Relaxed structures: Ia-3 In2O3(100) on P3121 GeO2(10-11)

1 cell of In2O3(100) on 3 of GeO2(10-11), with [010] along [1-10-1]; the film is strained by +3.0% and −1.3% in the plane and −0.8% along its normal. The learned potential PET-MAD placed the film on the substrate, for up to three pairs of terminations. DFT then relaxed up to 6 Å on each side of the interface, with the rest of the substrate held and the rest of the film rigid, and the same atoms of each slab alone.

The strained slab of Ia-3 In2O3(100) alone (64 In and 96 O atoms), relaxed in r2SCAN+rVV10:
160
Lattice="-7.3912 -7.081 0 7.3912 -7.081 0 0 0 35.84" pbc="T T F"
O 4.273 -4.803 6.816
O 0.734 -4.647 6.816
In 2.504 -4.725 7.912
In -1.584 -11.546 8.015
In -0.8 -4.984 8.015
In -4.887 -4.724 8.522
O 0.378 -12.174 8.7
O -2.762 -4.355 8.7
O -1.23 -9.766 9.027
O -1.154 -6.765 9.027
O 2.393 -6.606 9.021
O 2.614 -2.844 9.021
O 2.34 -10.066 9.566
O -4.724 -6.465 9.564
O 4.612 -4.853 9.701
O 0.395 -4.598 9.702
In 0.333 -10.188 10.328
In -3.039 -9.943 10.274
In 0.654 -6.588 10.274
In -2.718 -6.344 10.328
In -6.662 -6.429 10.432
In -3.114 -3.021 10.432
In 3.908 -6.56 10.47
In 1.099 -2.89 10.468
O 6.117 -6.516 11.263
O -1.11 -2.935 11.262
O 0.717 -8.419 11.36
O -3.101 -8.113 11.359
O 4.048 -8.366 11.644
O 0.958 -1.085 11.642
O 0.967 -11.837 11.691
O -3.351 -4.694 11.691
O -1.341 -10.251 11.818
O -1.044 -6.281 11.818
O 2.29 -6.18 11.793
O 2.716 -3.271 11.792
In -1.192 -1.185 12.498
In -1.191 -8.266 12.584
In -0.953 -12.016 12.873
In -4.594 -8.496 12.879
In 2.21 -8.037 12.881
In -1.432 -4.516 12.873
In -4.888 -4.726 13.208
In 2.503 -4.726 13.288
O 2.661 -9.79 13.998
O -5.049 -6.744 13.994
O 0.392 -4.871 13.958
O 4.614 -4.578 13.958
O -2.718 -8.355 14.067
O 0.334 -8.175 14.07
O 6.316 -6.808 14.078
O -1.31 -2.646 14.079
O 0.604 -11.649 14.439
O -2.988 -4.882 14.44
O 2.651 -6.557 14.47
O 2.355 -2.895 14.468
In -3.04 -10.036 15.402
In 0.909 -9.803 15.429
In -3.292 -6.729 15.429
In -6.734 -6.496 15.401
In 0.656 -6.495 15.403
In 4.606 -6.264 15.376
In 0.402 -3.189 15.377
In -3.04 -2.955 15.403
O -1.045 -10.098 16.336
O -1.341 -6.435 16.337
O 4.299 -8.108 16.367
O 0.71 -1.342 16.366
O 2.621 -10.347 16.727
O -5.004 -6.186 16.727
O 0.977 -4.815 16.738
O 4.029 -4.636 16.736
O -3.303 -8.412 16.848
O 0.916 -8.119 16.848
O 6.359 -6.249 16.808
O -1.353 -3.201 16.81
In -1.192 -8.268 17.562
In -1.191 -1.185 17.602
In -1.455 -11.58 17.928
In 2.766 -8.494 17.911
In -5.15 -8.039 17.913
In -0.929 -4.953 17.929
In 2.505 -4.727 18.239
In -4.888 -4.726 18.279
O 0.392 -11.952 18.994
O 2.342 -6.744 19.031
O -2.777 -4.578 18.994
O 2.661 -2.709 19.035
O -1.31 -9.727 19.115
O 4.673 -8.355 19.104
O -1.075 -6.808 19.115
O 0.334 -1.094 19.107
O 2.355 -9.976 19.505
O -4.74 -6.557 19.506
O 4.403 -4.882 19.476
O 0.604 -4.568 19.476
In 0.402 -10.27 20.413
In -3.04 -10.036 20.439
In -6.735 -6.495 20.439
In 0.657 -6.496 20.438
In -2.785 -6.264 20.412
In -3.04 -2.955 20.439
In 4.099 -6.729 20.465
In 0.909 -2.722 20.465
O 0.71 -8.423 21.402
O -3.093 -8.108 21.403
O 6.051 -6.435 21.374
O -1.045 -3.017 21.373
O 0.977 -11.896 21.775
O -1.353 -10.283 21.847
O -1.032 -6.249 21.845
O 2.387 -6.186 21.763
O -3.362 -4.636 21.772
O 2.621 -3.266 21.763
O 4.088 -8.412 21.884
O 0.916 -1.038 21.884
In -1.191 -8.265 22.625
In -1.193 -1.186 22.55
In -0.902 -12.037 22.954
In -4.649 -8.472 22.96
In 2.265 -8.061 22.961
In -1.484 -4.495 22.953
In -4.887 -4.725 23.252
In 2.504 -4.725 23.338
O 2.654 -9.821 24.035
O 6.407 -6.808 24.047
O -5.04 -6.711 24.033
O -1.403 -2.644 24.046
O -2.722 -8.291 24.164
O 0.338 -8.238 24.165
O 0.363 -4.827 24.199
O 4.645 -4.62 24.199
O 0.592 -11.653 24.48
O -2.979 -4.877 24.48
O 2.599 -6.487 24.582
O 2.41 -2.96 24.581
In -2.971 -9.977 25.41
In 0.591 -6.553 25.41
In 4.787 -6.424 25.369
In 0.22 -3.024 25.366
In 0.975 -9.888 25.514
In -3.36 -6.643 25.514
In 0.652 -13.479 25.563
In -3.037 -3.054 25.566
O 4.157 -8.146 26.182
O 0.845 -1.303 26.185
O -1.029 -10.037 26.299
O -1.354 -6.484 26.3
O 2.536 -10.304 26.816
O 6.305 -6.352 26.818
O -4.923 -6.223 26.814
O -1.298 -3.092 26.817
O -3.32 -8.624 27.137
O 0.937 -7.901 27.14
In -1.191 -8.261 27.276
In 2.907 -8.534 27.838
In -5.292 -7.993 27.837
In -1.191 -1.182 27.874
O 4.449 -8.204 29.029
O 0.558 -1.246 29.031

The interface (54 Ge, 64 In and 204 O atoms), relaxed in r2SCAN+rVV10:
322
Lattice="-7.3912 -7.081 0 7.3912 -7.081 0 0 0 56" pbc="T T F"
O 1.524 -12.235 7.141
O -0.94 -5.154 7.141
O 3.988 -5.154 7.141
O -0.445 -10.129 7.85
O -2.909 -3.048 7.85
O 2.019 -3.048 7.85
Ge 0.605 -11.501 8.291
Ge -1.859 -4.419 8.291
Ge 3.069 -4.419 8.291
O -2.608 -8.377 8.437
O 2.32 -8.377 8.437
O -0.144 -1.296 8.437
Ge -1.002 -8.905 8.888
Ge 3.925 -8.905 8.888
Ge 1.462 -1.824 8.888
O -5.106 -7.354 8.986
O -0.179 -7.354 8.986
O 4.749 -7.354 8.986
Ge -3.435 -7.1 9.24
Ge 1.492 -7.1 9.24
Ge 6.42 -7.1 9.24
O -0.537 -12.542 9.297
O -3 -5.461 9.297
O 1.927 -5.461 9.297
O 1.402 -10.815 9.777
O -1.062 -3.733 9.777
O 3.866 -3.734 9.777
O -1.032 -9.365 10.598
O 3.895 -9.365 10.598
O 1.431 -2.284 10.598
O -3.124 -7.446 11.194
O 1.803 -7.446 11.194
O 6.731 -7.446 11.194
Ge 1.156 -11.416 11.37
Ge -1.308 -4.335 11.37
Ge 3.62 -4.335 11.37
O -5.387 -5.863 11.669
O -0.46 -5.863 11.669
O 4.468 -5.863 11.669
Ge -2.12 -8.883 11.832
Ge 2.807 -8.883 11.832
Ge 0.343 -1.802 11.832
O -0.425 -11.698 12.056
O -2.889 -4.617 12.056
O 2.039 -4.617 12.056
Ge -3.773 -6.081 12.258
Ge 1.154 -6.081 12.258
Ge 6.082 -6.081 12.258
O -3.201 -10.109 12.402
O 1.726 -10.109 12.402
O -0.737 -3.028 12.402
O -1.168 -8.378 13.189
O 3.76 -8.378 13.189
O 1.296 -1.297 13.189
O -3.632 -6.617 13.9
O 1.296 -6.617 13.9
O 6.223 -6.617 13.9
O 1.726 -11.968 14.687
O -0.737 -4.887 14.687
O 4.19 -4.887 14.687
Ge -1.364 -8.863 14.862
Ge 3.564 -8.863 14.862
Ge 1.1 -1.782 14.862
O -0.559 -10.393 15.151
Ge -4.664 -6.212 15.247
Ge 0.264 -6.212 15.247
Ge 5.191 -6.212 15.247
O -3.022 -3.312 15.151
O 1.905 -3.312 15.151
O -3.022 -9.112 15.343
O 1.905 -9.112 15.343
O -0.559 -2.031 15.343
Ge 1.1 -10.642 15.633
Ge -1.364 -3.561 15.633
Ge 3.564 -3.561 15.633
O -5.665 -7.537 15.807
O -0.737 -7.537 15.807
O 4.19 -7.537 15.807
O -1.168 -12.887 16.594
O -3.632 -5.806 16.594
O 1.296 -5.806 16.594
O 1.296 -11.127 17.305
O -1.168 -4.046 17.305
O 3.76 -4.046 17.305
O -0.737 -9.396 18.092
O 4.19 -9.396 18.092
O 1.726 -2.315 18.092
Ge -3.827 -6.292 18.267
Ge 1.1 -6.292 18.267
Ge 6.027 -6.292 18.267
O -3.022 -7.822 18.557
O 1.905 -7.822 18.557
O -0.559 -0.74 18.557
Ge 0.264 -10.721 18.653
O -5.486 -6.54 18.748
O -0.559 -6.54 18.748
O 4.369 -6.54 18.748
Ge -2.2 -3.64 18.653
Ge 2.727 -3.64 18.653
Ge -6.291 -8.07 19.038
Ge -1.364 -8.07 19.038
Ge 3.564 -8.07 19.038
O -0.737 -12.047 19.213
O -3.201 -4.966 19.213
O 1.726 -4.966 19.213
O -3.632 -10.316 20
O 1.296 -10.316 20
O -1.168 -3.235 20
O -1.168 -8.555 20.711
O 3.76 -8.555 20.711
O 1.296 -1.474 20.711
O 6.64 -6.853 21.306
O -3.125 -6.831 21.549
O 1.744 -6.852 21.596
Ge 1.095 -10.842 21.665
Ge -1.328 -3.711 21.687
Ge 3.567 -3.717 21.675
O -5.441 -5.263 21.891
O 4.345 -5.276 21.851
O -0.533 -5.226 22.05
Ge 0.236 -1.03 22.024
O -0.557 -11.124 22.134
Ge -2.127 -8.155 22.122
Ge 2.728 -8.209 22.099
O 1.908 -3.989 22.107
O -3.005 -3.949 22.08
Ge -1.397 -12.652 22.306
Ge -3.794 -5.477 22.427
Ge 1.128 -5.503 22.536
O -3.148 -9.495 22.611
O 1.721 -9.539 22.622
O -0.699 -2.381 22.624
O -6.151 -7.553 23.325
O -1.018 -7.829 23.423
O 3.746 -7.948 23.491
O 6.138 -6.307 23.872
O -3.58 -5.862 24.092
O 1.378 -5.934 24.186
O 4.51 -4.328 24.759
O 2.241 -2.611 24.774
Ge -6.043 -8.204 24.936
Ge -1.055 -8.25 25.14
Ge 3.77 -8.469 25.156
Ge 5.445 -5.695 25.355
O -2.593 -2.768 25.428
O 1.99 -11.239 25.505
O -0.207 -9.731 25.48
Ge -3.632 -10.058 25.635
O -2.727 -8.531 25.599
Ge -4.336 -5.526 25.633
O -0.244 -4.176 25.71
Ge 0.689 -5.656 25.79
O -0.173 -1.348 25.795
O 4.433 -7.057 26.038
O -5.309 -7.009 25.982
O 2.275 -8.545 26.075
O -0.42 -6.964 26.104
Ge -1.085 -2.817 26.368
Ge 1.228 -9.982 26.482
O -0.774 -12.588 26.557
O -3.205 -5.616 26.891
O 2.033 -5.578 26.86
In 6.965 -7.1 27.85
In 2.837 -3.688 27.854
In 3.234 -7.108 28.012
O -1.113 -2.338 28.016
O 0.913 -10.067 28.168
In -3.814 -7.143 28.166
O 3.461 -9.154 28.686
O -5.989 -7.475 28.745
O -1.76 -7.227 28.891
O 3.691 -5.189 28.928
O -0.282 -12.342 29.11
O -3.82 -9.089 29.128
O 1.198 -3.721 29.058
O 5.275 -7.267 29.151
O 1.639 -7.171 29.371
O -4.01 -5.609 29.599
In 5.103 -9.205 30.014
In 1.741 -9.147 30.012
In -1.918 -8.813 30.194
In -5.97 -5.726 30.24
In 1.563 -1.99 30.201
In -2.06 -5.658 30.278
In 5.336 -5.458 30.259
In 1.831 -5.343 30.322
O -0.442 -1.864 31.105
O 1.697 -10.936 31.192
O -2.157 -10.608 31.188
O -0.112 -5.599 31.199
O -0.048 -8.824 31.388
O -2.289 -3.866 31.406
O 3.437 -8.758 31.497
O -5.485 -7.429 31.563
O -2.392 -7.287 31.645
O 3.616 -5.8 31.573
O -0.385 -12.796 31.715
O 1.847 -3.597 31.724
In -0.254 -3.726 32.338
In -0.201 -10.768 32.383
In 3.257 -10.583 32.646
In -0.463 -7.115 32.717
In 3.711 -3.963 32.73
In 0.021 -0.427 32.724
In 3.493 -7.3 33.044
In -3.95 -7.288 33.051
O -4.078 -9.294 33.822
O 1.363 -7.421 33.785
O 5.585 -7.128 33.785
O -3.759 -5.258 33.825
O -1.748 -10.905 33.894
O 1.305 -10.725 33.897
O -0.339 -5.196 33.906
O -0.104 -2.277 33.906
O 3.622 -9.106 34.297
O -2.017 -7.432 34.267
O -5.817 -7.118 34.267
O 3.326 -5.444 34.295
In 1.627 -9.045 35.23
In 5.577 -8.813 35.203
In 1.373 -5.739 35.204
In -2.069 -5.505 35.23
In 5.321 -5.505 35.23
In 1.628 -1.965 35.229
In 1.88 -12.353 35.256
In -2.322 -9.279 35.256
O -0.074 -12.648 36.163
O -0.37 -8.984 36.164
O 1.68 -3.892 36.193
O -2.122 -3.577 36.194
O -4.033 -8.736 36.554
O 1.947 -7.365 36.566
O 5 -7.186 36.563
O -3.799 -5.816 36.554
O -0.382 -5.751 36.638
O -0.062 -1.718 36.635
O -2.332 -10.962 36.675
O 1.887 -10.669 36.675
In -0.221 -10.818 37.389
In -0.22 -3.735 37.429
In -3.655 -3.963 37.738
In 3.212 -3.508 37.74
In 0.041 -7.503 37.757
In 6.907 -7.049 37.755
In -3.917 -7.276 38.106
In 3.476 -7.277 38.067
O -6.029 -7.421 38.822
O -1.806 -7.128 38.822
O -0.339 -12.277 38.942
O -0.104 -9.358 38.942
O 3.313 -9.294 38.858
O 3.632 -5.258 38.862
O -1.748 -3.824 38.931
O 1.305 -3.644 38.934
O -3.77 -9.106 39.333
O 5.374 -7.432 39.303
O 1.575 -7.118 39.303
O -4.066 -5.444 39.332
In 1.373 -12.82 40.241
In -1.815 -8.813 40.239
In 5.069 -9.279 40.292
In 1.628 -9.046 40.265
In -2.07 -5.505 40.266
In 5.322 -5.505 40.267
In 1.88 -5.272 40.292
In 1.627 -1.964 40.267
O 1.68 -10.973 41.229
O -2.122 -10.658 41.23
O -0.074 -5.567 41.2
O -0.37 -1.903 41.201
O 3.358 -8.736 41.59
O -5.444 -7.365 41.602
O -2.391 -7.186 41.599
O 3.592 -5.816 41.59
O -0.382 -12.832 41.674
O -0.062 -8.799 41.672
O -2.332 -3.881 41.711
O 1.887 -3.588 41.711
In -0.221 -3.766 42.42
In -0.206 -10.792 42.467
In 3.748 -3.909 42.735
In 3.219 -10.585 42.759
In -0.516 -7.062 42.817
In 0.066 -0.446 42.762
In -3.936 -7.394 43.09
In 3.459 -7.241 43.111
O 1.387 -7.345 43.83
O -3.826 -5.326 43.761
O -4.161 -9.357 43.908
O 5.575 -7.085 43.935
O -0.064 -2.301 43.907
O -1.728 -10.782 43.954
O -0.399 -5.239 44.045
O 1.335 -10.651 44.056
O -5.854 -7.203 44.273
O 3.63 -9.016 44.354
O -2.046 -7.488 44.37
O 3.392 -5.384 44.368
In -1.734 -1.8 45.094
In 1.46 -5.512 45.168
In -5.532 -5.384 45.176
In 5.423 -5.397 45.198
In 1.71 -8.924 45.312
In -2.267 -5.58 45.282
In -2.596 -9.306 45.469
In 1.526 -1.894 45.573
O -2.276 -3.586 45.972
O -0.016 -12.623 46.059
O -0.471 -8.96 46.239
O 1.161 -3.893 46.396
O -4.121 -8.547 46.583
O 1.8 -7.145 46.561
O -4.048 -5.624 46.571
O -0.343 -1.538 46.633
O -2.22 -11.087 46.78
In -0.191 -10.88 47.087
O 1.805 -10.236 47.139
O -1.185 -5.676 47.233
In -0.08 -7.27 47.288
In -0.624 -3.495 47.446
In -3.664 -3.921 47.637
O -2.157 -3.374 48.829

The strained slab of Ia-3 In2O3(100) alone (64 In and 96 O atoms), relaxed in r2SCAN+rVV10:
160
Lattice="-7.3912 -7.081 0 7.3912 -7.081 0 0 0 35.84" pbc="T T F"
O 5.412 -7.661 6.852
In 6.922 -7.122 8.041
In 3.88 -7.505 8.231
In 3.33 -3.73 8.349
O -5.938 -7.877 8.532
O 4.422 -5.33 8.456
In -3.937 -7.227 8.566
O -1.908 -7.01 8.89
O 3.595 -9.463 9.04
O -0.09 -12.496 9.09
O -0.014 -9.559 9.097
O 1.474 -3.87 9.119
O 2.095 -7.11 9.274
O -3.659 -9.139 9.423
O -4.116 -5.503 9.625
O 5.518 -7.427 9.701
In 1.718 -9.124 10.073
In -1.526 -8.788 10.19
In 5.53 -5.421 10.376
In 1.568 -2.089 10.361
In 1.396 -12.706 10.485
In -2.164 -5.62 10.463
In 1.807 -5.498 10.503
In 4.985 -9.218 10.575
O -2.093 -10.6 11.304
O -0.132 -5.62 11.296
O -0.369 -1.998 11.303
O 1.721 -10.893 11.398
O -5.473 -7.449 11.62
O 3.664 -5.774 11.622
O -2.403 -7.301 11.719
O -2.319 -3.933 11.74
O 0.03 -8.732 11.779
O 3.323 -8.712 11.764
O 1.871 -3.666 11.85
O -0.312 -12.767 11.909
In -0.204 -3.77 12.55
In -0.196 -10.697 12.57
In 3.778 -3.948 12.844
In 3.189 -10.566 12.901
In -0.493 -7.097 12.928
In 0.04 -0.428 12.899
In -3.927 -7.3 13.191
In 3.478 -7.244 13.241
O -4.072 -9.293 13.994
O 1.369 -7.42 13.957
O 5.591 -7.128 13.957
O -3.753 -5.258 13.997
O -1.742 -10.905 14.066
O 1.311 -10.725 14.069
O -0.333 -5.195 14.078
O -0.098 -2.276 14.078
O -2.012 -7.432 14.439
O -5.811 -7.117 14.439
O 3.627 -9.106 14.469
O 3.332 -5.444 14.467
In 1.885 -12.352 15.428
In -2.316 -9.278 15.428
In 1.633 -9.044 15.402
In 1.379 -5.738 15.376
In -2.063 -5.505 15.402
In 5.327 -5.504 15.402
In 1.634 -1.965 15.401
In -1.809 -1.732 15.375
O -0.068 -12.648 16.335
O -0.364 -8.984 16.336
O 1.686 -3.892 16.365
O -2.116 -3.576 16.366
O -4.027 -8.736 16.726
O 1.953 -7.364 16.738
O 5.006 -7.185 16.735
O -3.793 -5.816 16.726
O -2.326 -10.961 16.847
O 1.893 -10.668 16.847
O -0.376 -5.751 16.81
O -0.056 -1.717 16.807
In -0.215 -10.817 17.561
In -0.214 -3.734 17.601
In 0.047 -7.502 17.928
In 6.913 -7.048 17.927
In -3.649 -3.963 17.91
In 3.218 -3.508 17.912
In 3.482 -7.276 18.239
In -3.911 -7.275 18.279
O 3.319 -9.293 19.03
O -6.023 -7.42 18.994
O -1.8 -7.128 18.994
O 3.638 -5.258 19.034
O -0.333 -12.276 19.114
O -0.098 -9.357 19.114
O -1.742 -3.824 19.103
O 1.311 -3.644 19.106
O -3.764 -9.106 19.505
O 5.38 -7.432 19.475
O 1.58 -7.117 19.475
O -4.06 -5.444 19.504
In 1.379 -12.819 20.413
In 1.634 -9.046 20.437
In -1.809 -8.813 20.411
In -2.064 -5.504 20.438
In 5.328 -5.505 20.439
In 1.633 -1.963 20.438
In 5.075 -9.278 20.464
In 1.886 -5.271 20.464
O 1.686 -10.973 21.401
O -2.116 -10.657 21.402
O -0.068 -5.567 21.372
O -0.364 -1.903 21.373
O -0.376 -12.832 21.846
O -0.056 -8.798 21.844
O 3.364 -8.736 21.762
O -5.438 -7.364 21.774
O -2.385 -7.185 21.771
O 3.598 -5.816 21.762
O -2.326 -3.88 21.883
O 1.893 -3.587 21.883
In -0.2 -10.791 22.639
In -0.215 -3.765 22.592
In 3.225 -10.584 22.931
In 3.754 -3.909 22.907
In 0.072 -0.446 22.934
In -0.51 -7.061 22.989
In -3.93 -7.393 23.262
In 3.465 -7.24 23.283
O -3.82 -5.325 23.933
O 1.393 -7.344 24.002
O -1.722 -10.782 24.126
O -4.155 -9.356 24.08
O 5.581 -7.084 24.107
O -0.058 -2.3 24.079
O 1.341 -10.65 24.228
O -0.393 -5.238 24.217
O -5.848 -7.202 24.445
O 3.635 -9.015 24.526
O -2.04 -7.488 24.542
O 3.398 -5.383 24.54
In 1.466 -5.511 25.34
In -5.527 -5.383 25.348
In -1.728 -1.799 25.266
In 5.429 -5.396 25.37
In 1.715 -8.923 25.484
In -2.261 -5.579 25.454
In -2.59 -9.305 25.641
In 1.532 -1.893 25.745
O -2.27 -3.586 26.144
O -0.01 -12.623 26.23
O -0.466 -8.96 26.412
O 1.167 -3.892 26.568
O 1.806 -7.144 26.733
O -4.042 -5.624 26.743
O -4.115 -8.546 26.755
O -0.338 -1.537 26.805
O -2.215 -11.086 26.952
In -0.185 -10.879 27.259
O 1.811 -10.236 27.311
O -1.179 -5.675 27.405
In -0.075 -7.269 27.459
In -0.618 -3.494 27.618
In -3.658 -3.921 27.809
O -2.152 -3.373 29.001
